Relaxed structures from a DFT study of an N dangling bond (backed by two Si) near the interface of Si3N4 on the polar faces of Al0.25Ga0.75N

They can include metastable forms and reference structures, such as a clean host or a free molecule. Learned potentials proposed many of the starting structures, and made any amorphous part.

A periodic cell (Al40Ga110H41N292Si100, net moment 1 μB), relaxed in HSE06:
583
Lattice="11.0371 11.4701 0 -11.9201 11.4701 0 -0.3003 -0.2072 23.7841" pbc="T T T"
H -4.184 10.318 0.02
H 7.294 10.318 0.019
N 0.039 6.633 0.533
N -1.722 12.672 0.473
N 9.757 12.672 0.473
N -0.402 18.102 0.53
N -2.305 4.41 0.677
N -2.747 15.88 0.676
N 0.75 3.524 0.835
N 2.123 8.902 0.846
N -0.916 9.683 0.828
N -7.174 11.077 0.769
N 4.305 11.077 0.768
N -4.929 13.452 0.802
N 6.55 13.451 0.801
N -8.089 14.186 0.831
N 3.39 14.186 0.829
N 0.309 14.994 0.833
N -5.831 16.498 0.763
N 5.648 16.498 0.763
N 1.682 20.372 0.845
N -1.357 21.153 0.827
N -3.173 7.374 0.919
N -6.235 8.043 0.915
N 5.244 8.043 0.915
N -3.615 18.844 0.918
N 3.099 5.808 0.964
N -4.008 10.422 1.007
N 7.471 10.422 1.006
N -10.284 11.887 0.959
N 1.194 11.888 0.958
N 2.658 17.278 0.963
Ga -3.177 13.97 1.242
Ga 8.302 13.969 1.242
Ga -1.338 7.859 1.333
Al -2.227 10.972 1.319
Al 9.251 10.971 1.318
Ga -1.78 19.329 1.331
Al 0.405 1.68 1.355
Ga -0.527 4.874 1.392
Ga -3.645 5.575 1.44
Ga 1.787 7.052 1.374
Al 0.838 10.191 1.424
Ga -5.382 11.745 1.422
Ga 6.096 11.745 1.421
Ga -8.557 12.365 1.434
Ga 2.922 12.365 1.434
Al -0.037 13.151 1.355
Ga -6.233 14.663 1.396
Ga 5.245 14.662 1.395
Ga -0.969 16.344 1.391
Ga -4.086 17.045 1.44
Ga 1.345 18.522 1.372
Al 0.397 21.661 1.423
Ga 2.578 4.095 1.456
Al 4.764 6.269 1.453
Ga -4.491 8.632 1.544
Ga 6.988 8.632 1.544
Ga -7.578 9.331 1.495
Ga 3.901 9.331 1.495
Ga 2.137 15.565 1.456
Al 4.322 17.74 1.453
N -2.251 10.939 3.236
N 9.227 10.939 3.235
N 0.357 1.758 3.272
N -2.687 2.517 3.251
N -0.515 4.848 3.306
N -1.376 7.843 3.293
N 0.861 10.077 3.331
N -0.084 13.228 3.272
N -3.128 13.987 3.252
N -0.957 16.318 3.305
N -1.818 19.312 3.292
N 0.419 21.547 3.33
N 2.575 4.055 3.404
N -3.653 5.549 3.365
N -6.652 6.33 3.374
N 4.827 6.33 3.374
N 1.732 7.114 3.371
N -7.581 9.322 3.42
N 3.898 9.322 3.42
N -5.393 11.676 3.371
N 6.085 11.676 3.37
N -8.426 12.426 3.382
N 3.052 12.426 3.381
N -6.259 14.793 3.356
N 5.219 14.793 3.355
N 2.133 15.525 3.403
N -4.094 17.018 3.365
N 1.29 18.584 3.37
N -4.53 8.615 3.452
N 6.949 8.614 3.452
Ga -2.276 4.288 3.949
Al 3.041 5.83 3.918
Ga -0.932 9.649 3.932
Ga -10.233 11.918 3.914
Ga 1.245 11.919 3.915
Ga -1.822 12.714 3.941
Ga 9.656 12.714 3.94
Ga -4.922 13.485 3.926
Ga 6.556 13.484 3.925
Ga -2.717 15.758 3.949
Al 2.599 17.3 3.917
Ga -1.374 21.118 3.93
Ga 0.803 3.522 3.963
Ga -0.034 6.609 3.991
Ga -3.148 7.343 3.977
Al -6.263 8.08 4.014
Al 5.216 8.079 4.013
Al 2.139 8.855 3.997
Ga -4.025 10.436 3.97
Ga 7.453 10.436 3.968
Ga -7.134 11.144 4.034
Ga 4.345 11.144 4.034
Ga -8.017 14.226 3.987
Ga 3.462 14.226 3.987
Ga 0.361 14.992 3.964
Al -5.831 16.527 3.974
Al 5.647 16.527 3.973
Ga -0.475 18.078 3.991
Ga -3.589 18.812 3.977
Al 1.697 20.325 3.996
N 3 5.843 5.846
N 2.558 17.313 5.846
N -1.381 1.227 5.893
N 0.775 3.545 5.918
N -2.226 4.3 5.899
N -0.031 6.559 5.942
N -3.143 7.36 5.913
N -6.285 8.129 5.893
N 5.193 8.129 5.893
N -9.314 8.852 5.898
N 2.165 8.852 5.898
N -0.943 9.652 5.883
N -4.055 10.456 5.922
N 7.423 10.455 5.92
N -10.225 11.932 5.889
N 1.253 11.932 5.89
N -1.823 12.698 5.895
N -4.931 13.429 5.9
N 6.547 13.429 5.898
N -8.024 14.221 5.929
N 3.454 14.221 5.929
N 0.333 15.015 5.92
N -2.668 15.77 5.901
N -5.812 16.513 5.859
N 5.666 16.513 5.858
N -0.473 18.028 5.942
N -3.584 18.83 5.913
N -1.384 21.121 5.881
N -7.109 11.13 5.985
N 4.369 11.13 5.984
Ga -2.716 2.499 6.51
Ga 2.569 4.052 6.52
Al -0.496 4.802 6.522
Ga -3.605 5.558 6.496
Ga -6.705 6.32 6.513
Ga 4.774 6.32 6.514
Al 1.723 7.094 6.489
Ga -1.365 7.874 6.533
Ga -4.502 8.645 6.504
Ga 6.976 8.644 6.503
Al -7.583 9.365 6.522
Al 3.895 9.365 6.522
Ga -10.647 10.147 6.545
Ga 0.832 10.147 6.546
Ga -2.267 10.918 6.544
Ga 9.211 10.917 6.542
Al -5.372 11.684 6.531
Al 6.107 11.684 6.53
Ga -3.158 13.969 6.513
Ga -6.251 14.729 6.532
Ga 5.228 14.729 6.531
Ga 2.128 15.522 6.519
Al -0.937 16.272 6.524
Ga -4.046 17.028 6.498
Al 1.281 18.564 6.489
Ga -1.807 19.344 6.532
Ga 0.386 1.738 6.555
Ga -8.467 12.435 6.562
Ga 3.012 12.435 6.562
Ga -0.057 13.208 6.557
N -0.487 4.79 8.418
N -3.651 5.553 8.432
N 1.727 7.095 8.38
N -4.532 8.627 8.448
N 6.946 8.626 8.448
N -7.555 9.329 8.412
N 3.923 9.328 8.412
N -5.382 11.687 8.436
N 6.096 11.686 8.434
N -0.929 16.26 8.421
N -4.091 17.023 8.435
N 1.285 18.565 8.38
N 0.417 1.7 8.525
N -2.721 2.502 8.453
N 2.612 4.008 8.481
N -6.651 6.315 8.473
N 4.827 6.314 8.474
N -1.373 7.911 8.474
N -10.632 10.191 8.518
N 0.846 10.19 8.519
N -2.267 10.917 8.497
N 9.212 10.914 8.493
N -8.496 12.471 8.524
N 2.981 12.471 8.524
N -0.026 13.171 8.529
N -3.163 13.973 8.456
N -6.288 14.754 8.491
N 5.19 14.754 8.489
N 2.17 15.478 8.481
N -1.814 19.381 8.474
Ga -2.279 4.31 9.027
Al -5.372 5.032 9.049
Ga -0.038 6.602 9.024
Ga -3.165 7.359 9.015
Al -6.255 8.089 9.027
Al 5.223 8.089 9.027
Ga -2.721 15.78 9.032
Ga -0.479 18.073 9.024
Ga -3.606 18.83 9.015
Ga -1.391 1.235 9.107
Ga 0.844 3.515 9.129
Ga 3.022 5.814 9.089
Ga -9.324 8.857 9.107
Ga 2.155 8.856 9.107
Ga -4.052 10.409 9.084
Ga 7.427 10.409 9.084
Ga -7.168 11.134 9.062
Ga 4.311 11.133 9.062
Ga -1.834 12.708 9.112
Ga -4.939 13.47 9.093
Ga 6.54 13.469 9.089
Al -8.022 14.228 9.101
Al 3.457 14.228 9.1
Ga 0.403 14.986 9.13
Al -5.813 16.503 9.051
Ga 2.581 17.285 9.088
Ga -0.919 9.693 9.189
Al -10.202 11.923 9.164
Al 1.276 11.923 9.165
Ga -1.36 21.164 9.189
N -5.35 4.999 10.943
N -0.018 6.641 10.948
N -3.136 7.38 10.924
N -6.267 8.084 10.915
N 5.212 8.083 10.915
N -5.79 16.47 10.946
N -0.459 18.111 10.95
N -3.577 18.852 10.922
N -1.41 1.295 11.05
N -2.283 4.312 10.951
N 2.965 5.841 11.037
N -4.048 10.411 11.048
N 7.43 10.411 11.047
N -7.212 11.047 11.003
N 4.266 11.046 11.003
N -8.017 14.235 11.001
N 3.462 14.234 11
N -2.723 15.782 10.959
N 2.524 17.312 11.036
N 0.82 3.497 11.126
N -9.3 8.806 11.075
N 2.177 8.805 11.076
N -10.233 11.921 11.087
N 1.244 11.921 11.088
N -1.856 12.77 11.061
N 6.597 13.45 11.06
N -4.882 13.451 11.066
N 0.381 14.966 11.128
N -0.922 9.754 11.209
N -1.363 21.225 11.208
Ga -0.51 4.864 11.525
Ga -0.948 16.335 11.524
Al 0.354 1.708 11.644
Al -2.692 2.578 11.575
Ga -3.617 5.618 11.581
Ga -6.695 6.271 11.556
Ga 4.783 6.27 11.557
Ga -1.381 7.898 11.602
Ga -4.496 8.594 11.564
Ga 6.982 8.595 11.564
Al -7.552 9.264 11.598
Al 3.926 9.263 11.599
Ga -5.456 11.637 11.593
Ga 6.024 11.637 11.592
Al -0.087 13.178 11.645
Al -3.14 14.054 11.587
Ga -6.253 14.699 11.63
Ga 5.228 14.698 11.627
Ga -4.058 17.093 11.582
Ga -1.823 19.371 11.602
Al 1.668 7.071 11.675
Ga -8.445 12.436 11.703
Ga 3.034 12.435 11.702
Al 1.229 18.543 11.674
Ga 2.604 4.058 11.781
Ga -2.348 11.025 11.751
Ga 9.131 11.027 11.753
Ga 2.167 15.528 11.78
Ga -10.536 10.118 11.864
Ga 0.943 10.116 11.865
H 0.238 1.507 13.222
H -0.206 12.976 13.224
H -8.213 12.59 13.285
H 3.262 12.59 13.285
N -2.536 2.945 13.382
N 6.975 8.276 13.45
N -5.825 11.494 13.426
N 5.655 11.497 13.425
N -2.996 14.428 13.409
N -0.683 5.198 13.452
N -3.402 5.766 13.495
N -6.466 6.104 13.453
N 5.012 6.1 13.455
N 1.387 7.155 13.547
N -1.492 7.811 13.495
N -4.502 8.277 13.451
N -1.111 16.673 13.458
N -3.832 17.245 13.492
N 0.949 18.63 13.547
N -1.931 19.286 13.494
N -7.423 8.689 13.552
N 4.053 8.685 13.552
N 2.949 4.279 13.658
N -6.348 14.607 13.735
N 5.133 14.609 13.731
N 2.514 15.75 13.656
N -9.906 9.835 13.812
N 1.57 9.831 13.813
N -2.9 11.471 13.808
N 8.578 11.475 13.806
H -0.019 4.533 13.876
Si -2.326 4.564 13.928
H -7.216 9.622 13.942
H 4.259 9.617 13.944
H -5.377 14.862 13.946
H 6.104 14.861 13.942
H -0.446 16.008 13.881
Si -2.746 16.059 13.931
Si -3.088 7.408 14.007
Si -5.993 7.614 14.041
Si 5.485 7.612 14.041
Si -3.528 18.885 14.01
Si -0.22 6.838 14.114
Si -0.656 18.318 14.112
Si -7.371 16.122 14.217
Si 4.113 16.123 14.214
H 0.452 2.649 14.306
Si 2.379 8.345 14.313
H 0.028 14.11 14.296
Si 1.941 19.821 14.312
H -2.16 10.978 14.358
H 9.317 10.982 14.358
Si -4.526 11.189 14.489
Si 6.955 11.195 14.489
Si -6.309 12.823 14.457
Si 5.171 12.825 14.456
Si -3.076 13.182 14.569
Si 8.402 13.196 14.566
N 0.555 3.39 15.007
N 0.13 14.849 15
Si 2.174 3.907 15.125
Si -10.582 10.605 15.109
Si 0.898 10.603 15.11
Si 1.743 15.377 15.123
N -4.655 12.855 15.153
N 6.823 12.861 15.151
N -10.393 12.276 15.381
N 1.087 12.274 15.382
N -0.805 10.654 15.531
N -1.248 22.124 15.525
N -2.274 4.316 15.595
N -2.728 15.74 15.603
N -3.02 7.854 15.714
N -8.552 14.216 15.708
N 2.934 14.214 15.705
N -3.463 19.333 15.711
N -1.376 1.839 15.765
N -5.795 7.657 15.752
N 5.683 7.658 15.751
N -4.894 10.18 15.789
N 6.583 10.183 15.787
N -7.26 11.948 15.771
N 4.22 11.947 15.77
N -1.821 13.304 15.77
N -0.392 6.788 15.866
N -7.226 16.31 15.948
N 4.257 16.31 15.946
N -0.847 18.241 15.858
Si -0.86 3.46 16.024
N -8.674 8.049 16.003
N 2.804 8.048 16.004
Si -1.282 14.921 16.012
Si -0.096 0.808 16.136
Si -0.534 12.277 16.14
Si -8.896 12.656 16.144
Si 2.586 12.654 16.143
H -2.438 5.105 16.204
N 1.502 16.726 16.25
N 1.94 5.256 16.253
Si -4.449 8.59 16.291
Si 7.029 8.593 16.289
Si -1.678 7.582 16.748
Si -7.111 7.934 16.745
Si 4.368 7.933 16.745
N -10.203 10.018 16.745
N 1.279 10.019 16.747
Si -2.133 19.03 16.746
Si -6.213 10.871 16.778
Si 5.267 10.87 16.777
Si -7.391 14.82 16.843
Si 4.093 14.819 16.842
H -5.509 13.533 16.93
H 5.972 13.53 16.928
Si 0.485 5.752 17.006
Si 0.043 17.223 17.001
Si 3.432 5.399 17.056
Si 2.994 16.869 17.054
Si -0.818 21.663 17.144
Si -0.369 10.198 17.15
Si -8.975 9.164 17.444
Si 2.506 9.162 17.445
N -7.242 9.581 17.375
N 4.237 9.58 17.375
N -0.857 15.696 17.448
N -0.414 4.216 17.467
N -6.238 13.834 17.582
N 5.247 13.835 17.581
H -4.671 6.053 17.698
H -5.116 17.526 17.684
N -1.186 8.916 17.788
N -9.333 12.831 17.789
N 2.15 12.832 17.787
N -1.63 20.378 17.78
N -0.149 0.31 17.857
N -2.08 6.432 17.943
N -0.584 11.783 17.861
N 3.607 18.178 17.95
N 4.045 6.708 17.951
N -4.403 8.772 18.006
N 7.073 8.773 18.003
N -5.082 11.596 18.033
N 6.398 11.595 18.033
N -2.515 17.903 17.956
N 3.49 4.011 18.061
N 3.053 15.481 18.058
H -9.898 12.098 18.187
H 1.589 12.097 18.189
N 0.599 6.75 18.438
N 0.16 18.22 18.435
H -3.173 13.614 18.507
H 8.304 13.615 18.522
Si -3.991 17.457 18.629
Si -3.551 5.995 18.651
Si -4.116 10.365 18.73
Si 7.362 10.363 18.73
Si -9.249 14.205 18.797
Si 2.233 14.205 18.796
Si -1.418 3.893 18.906
Si -1.875 15.373 18.887
N -1.828 2.211 18.976
Si -6.021 12.756 19.011
Si 5.46 12.755 19.01
N -2.267 13.686 18.962
N -3.125 4.432 19.2
Si -0.914 6.517 19.227
N -9.37 8.848 19.181
N 2.105 8.848 19.183
N -3.574 15.897 19.194
Si -1.355 17.991 19.229
Si -1.117 0.684 19.273
Si -1.559 12.161 19.272
N -2.506 10.678 19.35
N 8.972 10.674 19.35
Si -1.375 9.302 19.487
Si -1.816 20.767 19.479
Si -4.981 8.128 19.568
Si 6.5 8.123 19.565
Si 4.269 6.283 19.671
Si 3.827 17.752 19.67
N 1.298 3.034 19.826
Si 1.599 7.268 19.785
N -6.943 11.41 19.811
N 4.537 11.409 19.811
N 0.86 14.503 19.821
Si 1.159 18.737 19.781
N -0.549 4.982 19.932
N -0.991 16.448 19.92
N -8.108 13.768 19.98
N 3.374 13.767 19.978
N -6.503 16.38 20.029
N 4.979 16.38 20.028
N 2.558 5.864 20.125
N -3.984 6.864 20.101
N -6.587 7.929 20.119
N 4.892 7.928 20.119
N 2.118 17.333 20.122
N -4.423 18.328 20.089
N -1.586 7.778 20.169
N -4.842 9.757 20.17
N 6.637 9.753 20.169
N -5.527 13.959 20.227
N 5.954 13.958 20.226
N -2.023 19.251 20.177
Si -4.376 4.058 20.295
Si -4.821 15.532 20.292
N -0.029 9.893 20.436
Si -9.763 10.066 20.419
Si 1.716 10.066 20.421
N -9.784 11.793 20.359
N 1.695 11.793 20.357
N -0.469 21.363 20.427
Si 1.124 4.662 20.468
Si 0.678 16.13 20.462
Si 4.783 9.742 20.65
Si -7.029 14.841 20.614
Si 4.452 14.841 20.613
Si -6.698 9.744 20.651
Si -8.151 12.206 20.654
Si 3.328 12.205 20.653
Si 1.126 1.602 20.905
Si 0.685 13.074 20.902
H -0.828 22.172 20.947
N -0.492 0.936 20.997
H -0.386 10.707 20.95
N -0.934 12.411 20.994
Si -2.79 7.376 21.319
H 0.146 8.224 21.348
Si -3.235 18.841 21.313
H -0.296 19.691 21.342
N 0.692 7.365 21.398
N 0.252 18.833 21.395
N -8.34 9.892 21.516
N 3.138 9.892 21.516
Si -4.219 10.092 21.767
Si 7.259 10.087 21.767
N -4.134 4.325 22.034
N -3.547 11.746 22.02
N 7.933 11.742 22.021
N -4.577 15.796 22.032
N 0.77 4.83 22.182
N -1.937 6.031 22.212
N -3.282 8.743 22.176
N 8.188 8.734 22.177
N 0.327 16.299 22.176
N -2.378 17.498 22.208
N 5.528 10.15 22.253
N -5.95 10.15 22.253
H -4.353 12.297 22.332
H 7.127 12.29 22.339
N -7.856 12.412 22.332
N 3.623 12.412 22.331
N -7.416 15.116 22.269
N 4.064 15.115 22.268
Si -1.669 1.253 22.375
N 1.664 2.298 22.395
N -1.373 3.034 22.382
H -6.017 6.141 22.393
H 5.461 6.141 22.394
Si -2.111 12.726 22.375
N 1.223 13.768 22.392
N -1.815 14.504 22.382
Si -0.171 6.24 22.492
Si -0.613 17.709 22.488
Si -2.523 4.406 22.687
Si -2.966 15.876 22.686
Si -7.429 10.829 22.803
Si 4.05 10.829 22.802
Si -6.16 16.221 22.792
Si 5.319 16.221 22.792
Si 0.365 3.35 22.895
Si -8.502 13.884 22.895
Si 2.977 13.884 22.893
Si -0.076 14.82 22.892
H 1.891 8.683 23.61
H -1.263 9.459 23.59
H 1.45 20.154 23.609
H -1.704 20.928 23.589
H -3.526 7.331 23.694
H -6.504 7.888 23.68
H 4.974 7.887 23.68
H -3.968 18.803 23.693
